Relaxed structures from a DFT study of the gas-phase insertion WOCl4 + SiH2 → WO(SiH2Cl)Cl3

They can include metastable forms and fragments. Learned potentials proposed many of the starting structures.

A free molecule (4 Cl, 2 H, 1 O, 1 Si and 1 W atoms, singlet), relaxed in ωB97X-D3(BJ):
9
pbc="F F F"
W 0.349 1.151 0.12
Cl 2.278 0.011 -0.27
Cl -1.917 1.258 -0.052
Cl 0.691 2.605 -1.609
O 0.578 1.647 1.697
Si -0.373 -1.296 0.241
H 0.643 -2.23 0.771
H -1.678 -1.54 0.891
Cl -0.571 -1.607 -1.788

The reactants' complex (4 Cl, 2 H, 1 O, 1 Si and 1 W atoms, singlet), relaxed in ωB97X-D3(BJ):
9
pbc="F F F"
W 0.034 -0.327 0.901
Cl 2.179 -0.615 1.522
Cl -1.876 0.335 -0.431
Cl 0.078 1.862 1.546
Cl 0.122 -2.14 -0.466
O -0.865 -0.951 2.166
Si -0.229 1.257 -1.824
H 0.789 0.608 -0.786
H -0.233 -0.03 -2.628
